Relaxed crystal structures

CaCu3Pt4O12 (Im-3), relaxed in r2SCAN+U:
{"group": "Im-3", "cell": {"a": 7.506}, "sites": [["Ca", "2a", 0, 0, 0], ["Cu", "6b", 0, 0.5, 0.5], ["Pt", "8c", 0.25, 0.25, 0.25], ["O", "24g", 0, 0.1697, 0.3056]]}

Ca2Cu6Pt7AuO24 (P-1), relaxed in r2SCAN+U:
{"group": "P-1", "cell": {"a": 7.466, "b": 7.49, "c": 7.582, "alpha": 89.53, "beta": 89.41, "gamma": 89.73}, "sites": [["Ca", "2i", 0.2557, 0.2469, 0.2457], ["Cu", "2i", 0.2446, 0.751, 0.2487], ["Cu", "2i", 0.2486, 0.2506, 0.7485], ["Cu", "2i", 0.2511, 0.75, 0.7495], ["Pt", "1a", 0, 0, 0], ["Pt", "1b", 0, 0, 0.5], ["Pt", "1c", 0, 0.5, 0], ["Pt", "1d", 0.5, 0, 0], ["Pt", "1e", 0.5, 0.5, 0], ["Pt", "1f", 0.5, 0, 0.5], ["Pt", "1g", 0, 0.5, 0.5], ["Au", "1h", 0.5, 0.5, 0.5], ["O", "2i", 0.0407, 0.7498, 0.9049], ["O", "2i", 0.0415, 0.5916, 0.2479], ["O", "2i", 0.0852, 0.7475, 0.5551], ["O", "2i", 0.0951, 0.9642, 0.2506], ["O", "2i", 0.2461, 0.3986, 0.5325], ["O", "2i", 0.2475, 0.0502, 0.5893], ["O", "2i", 0.2503, 0.0977, 0.9601], ["O", "2i", 0.2541, 0.4543, 0.9041], ["O", "2i", 0.384, 0.5376, 0.2309], ["O", "2i", 0.438, 0.7524, 0.9253], ["O", "2i", 0.4457, 0.9138, 0.2516], ["O", "2i", 0.4599, 0.7525, 0.5935]]}

Ca2AgCu6Pt7O24 (P-1), relaxed in r2SCAN+U:
{"group": "P-1", "cell": {"a": 6.539, "b": 6.392, "c": 10.708, "alpha": 90.01, "beta": 89.99, "gamma": 70.85}, "sites": [["Ca", "1c", 0, 0.5, 0], ["Ca", "1f", 0.5, 0, 0.5], ["Cu", "1d", 0.5, 0, 0], ["Cu", "1g", 0, 0.5, 0.5], ["Cu", "2i", 0.7523, 0.2507, 0.7479], ["Cu", "2i", 0.7504, 0.2486, 0.2505], ["Ag", "1a", 0, 0, 0], ["Pt", "1h", 0.5, 0.5, 0.5], ["Pt", "1e", 0.5, 0.5, 0], ["Pt", "1b", 0, 0, 0.5], ["Pt", "2i", 0.2566, 0.2491, 0.2517], ["Pt", "2i", 0.2486, 0.2536, 0.7468], ["O", "2i", 0.7429, 0.9387, 0.8924], ["O", "2i", 0.2592, 0.4397, 0.4016], ["O", "2i", 0.3571, 0.2905, 0.9214], ["O", "2i", 0.8592, 0.7872, 0.4247], ["O", "2i", 0.9668, 0.8625, 0.1806], ["O", "2i", 0.4715, 0.3723, 0.6711], ["O", "2i", 0.2947, 0.4946, 0.1411], ["O", "2i", 0.7936, 0.9936, 0.6401], ["O", "2i", 0.7118, 0.2383, 0.0752], ["O", "2i", 0.2277, 0.732, 0.5701], ["O", "2i", 0.5673, 0.0684, 0.2854], ["O", "2i", 0.0603, 0.574, 0.7805]]}

Ca2Cu6Pt7AuO24 (P-1), relaxed in r2SCAN+U:
{"group": "P-1", "cell": {"a": 6.545, "b": 6.402, "c": 10.709, "alpha": 89.2, "beta": 89.19, "gamma": 70.6}, "sites": [["Ca", "1c", 0, 0.5, 0], ["Ca", "1f", 0.5, 0, 0.5], ["Cu", "1d", 0.5, 0, 0], ["Cu", "1g", 0, 0.5, 0.5], ["Cu", "2i", 0.7456, 0.2467, 0.7495], ["Cu", "2i", 0.7546, 0.2509, 0.2511], ["Au", "1a", 0, 0, 0], ["Pt", "1h", 0.5, 0.5, 0.5], ["Pt", "1e", 0.5, 0.5, 0], ["Pt", "1b", 0, 0, 0.5], ["Pt", "2i", 0.258, 0.252, 0.2533], ["Pt", "2i", 0.2465, 0.2503, 0.7494], ["O", "2i", 0.7405, 0.9368, 0.8891], ["O", "2i", 0.2616, 0.4406, 0.4024], ["O", "2i", 0.3569, 0.2907, 0.9222], ["O", "2i", 0.8623, 0.7889, 0.422], ["O", "2i", 0.9711, 0.8728, 0.1754], ["O", "2i", 0.466, 0.3704, 0.6709], ["O", "2i", 0.2978, 0.4969, 0.143], ["O", "2i", 0.7914, 0.9931, 0.6396], ["O", "2i", 0.7292, 0.2374, 0.0707], ["O", "2i", 0.2286, 0.7323, 0.5697], ["O", "2i", 0.5698, 0.0719, 0.2836], ["O", "2i", 0.0578, 0.5714, 0.7798]]}

Ca2Cu6Pt7AuO24 (P-1), relaxed in HSE06:
{"group": "P-1", "cell": {"a": 6.473, "b": 6.509, "c": 10.602, "alpha": 88.9, "beta": 89.07, "gamma": 70.1}, "sites": [["Ca", "1c", 0, 0.5, 0], ["Ca", "1f", 0.5, 0, 0.5], ["Cu", "1d", 0.5, 0, 0], ["Cu", "1g", 0, 0.5, 0.5], ["Cu", "2i", 0.7471, 0.2448, 0.7492], ["Cu", "2i", 0.7544, 0.2534, 0.2512], ["Au", "1a", 0, 0, 0], ["Pt", "1h", 0.5, 0.5, 0.5], ["Pt", "1e", 0.5, 0.5, 0], ["Pt", "1b", 0, 0, 0.5], ["Pt", "2i", 0.2565, 0.2562, 0.2533], ["Pt", "2i", 0.2495, 0.2483, 0.7492], ["O", "2i", 0.7704, 0.8548, 0.9133], ["O", "2i", 0.2875, 0.3739, 0.4242], ["O", "2i", 0.4274, 0.2676, 0.9021], ["O", "2i", 0.9262, 0.77, 0.4029], ["O", "2i", 0.9894, 0.8035, 0.1464], ["O", "2i", 0.4875, 0.301, 0.6442], ["O", "2i", 0.3694, 0.4739, 0.1707], ["O", "2i", 0.8562, 0.9665, 0.6654], ["O", "2i", 0.7656, 0.2663, 0.0673], ["O", "2i", 0.2581, 0.7567, 0.567], ["O", "2i", 0.5728, 0.0688, 0.2673], ["O", "2i", 0.0645, 0.5622, 0.7644]]}

Ca2Cu6FePt7O24 (P-1), relaxed in r2SCAN+U:
{"group": "P-1", "cell": {"a": 6.458, "b": 6.499, "c": 10.581, "alpha": 89.67, "beta": 90.3, "gamma": 70.33}, "sites": [["Ca", "1c", 0, 0.5, 0], ["Ca", "1f", 0.5, 0, 0.5], ["Cu", "1d", 0.5, 0, 0], ["Cu", "1g", 0, 0.5, 0.5], ["Cu", "2i", 0.7573, 0.2466, 0.7508], ["Cu", "2i", 0.756, 0.2484, 0.2459], ["Fe", "1a", 0, 0, 0], ["Pt", "1h", 0.5, 0.5, 0.5], ["Pt", "1e", 0.5, 0.5, 0], ["Pt", "1b", 0, 0, 0.5], ["Pt", "2i", 0.2529, 0.2506, 0.2494], ["Pt", "2i", 0.2513, 0.2498, 0.7483], ["O", "2i", 0.7695, 0.9118, 0.9059], ["O", "2i", 0.2628, 0.4315, 0.4019], ["O", "2i", 0.3753, 0.2853, 0.9207], ["O", "2i", 0.8649, 0.7897, 0.4245], ["O", "2i", 0.9777, 0.8157, 0.149], ["O", "2i", 0.4961, 0.2965, 0.6438], ["O", "2i", 0.3531, 0.4773, 0.1631], ["O", "2i", 0.8638, 0.9696, 0.6669], ["O", "2i", 0.7517, 0.2466, 0.0636], ["O", "2i", 0.2357, 0.7313, 0.5715], ["O", "2i", 0.5704, 0.0693, 0.2765], ["O", "2i", 0.0658, 0.5653, 0.7775]]}

Ca2Cu6Pt7AuO24 (P-1), relaxed in r2SCAN:
{"group": "P-1", "cell": {"a": 6.507, "b": 6.535, "c": 10.684, "alpha": 87.93, "beta": 88.34, "gamma": 69.36}, "sites": [["Ca", "1c", 0, 0.5, 0], ["Ca", "1f", 0.5, 0, 0.5], ["Cu", "1d", 0.5, 0, 0], ["Cu", "1g", 0, 0.5, 0.5], ["Cu", "2i", 0.7434, 0.2372, 0.749], ["Cu", "2i", 0.7677, 0.2607, 0.2508], ["Au", "1a", 0, 0, 0], ["Pt", "1h", 0.5, 0.5, 0.5], ["Pt", "1e", 0.5, 0.5, 0], ["Pt", "1b", 0, 0, 0.5], ["Pt", "2i", 0.2703, 0.2632, 0.256], ["Pt", "2i", 0.2451, 0.2422, 0.7485], ["O", "2i", 0.7455, 0.8429, 0.9099], ["O", "2i", 0.2891, 0.3675, 0.4304], ["O", "2i", 0.4429, 0.2519, 0.9001], ["O", "2i", 0.9386, 0.7645, 0.3991], ["O", "2i", 0.9993, 0.8002, 0.1477], ["O", "2i", 0.4931, 0.2868, 0.6414], ["O", "2i", 0.3921, 0.4778, 0.1801], ["O", "2i", 0.8594, 0.9593, 0.6694], ["O", "2i", 0.7736, 0.2731, 0.0695], ["O", "2i", 0.2289, 0.7241, 0.5705], ["O", "2i", 0.5871, 0.0773, 0.2816], ["O", "2i", 0.0552, 0.5563, 0.774]]}

Ca2Cu6Pt7AuO24 (P-1), relaxed in r2SCAN+U:
{"group": "P-1", "cell": {"a": 6.507, "b": 6.51, "c": 10.668, "alpha": 89.6, "beta": 89.03, "gamma": 69.6}, "sites": [["Ca", "1a", 0, 0, 0], ["Ca", "1h", 0.5, 0.5, 0.5], ["Cu", "1b", 0, 0, 0.5], ["Cu", "1d", 0.5, 0, 0], ["Cu", "2i", 0.2494, 0.2363, 0.755], ["Cu", "2i", 0.2572, 0.2465, 0.2494], ["Pt", "1c", 0, 0.5, 0], ["Pt", "1f", 0.5, 0, 0.5], ["Pt", "1g", 0, 0.5, 0.5], ["Pt", "2i", 0.2454, 0.7405, 0.7465], ["Pt", "2i", 0.2515, 0.7548, 0.2541], ["Au", "1e", 0.5, 0.5, 0], ["O", "2i", 0.0248, 0.6272, 0.8295], ["O", "2i", 0.0633, 0.0587, 0.7738], ["O", "2i", 0.1, 0.7218, 0.5848], ["O", "2i", 0.2062, 0.5039, 0.357], ["O", "2i", 0.2085, 0.6256, 0.0832], ["O", "2i", 0.227, 0.2321, 0.572], ["O", "2i", 0.2415, 0.2318, 0.9372], ["O", "2i", 0.2869, 0.8791, 0.4197], ["O", "2i", 0.3107, 0.9841, 0.152], ["O", "2i", 0.3952, 0.7735, 0.9011], ["O", "2i", 0.428, 0.4222, 0.7213], ["O", "2i", 0.4659, 0.8624, 0.6661]]}
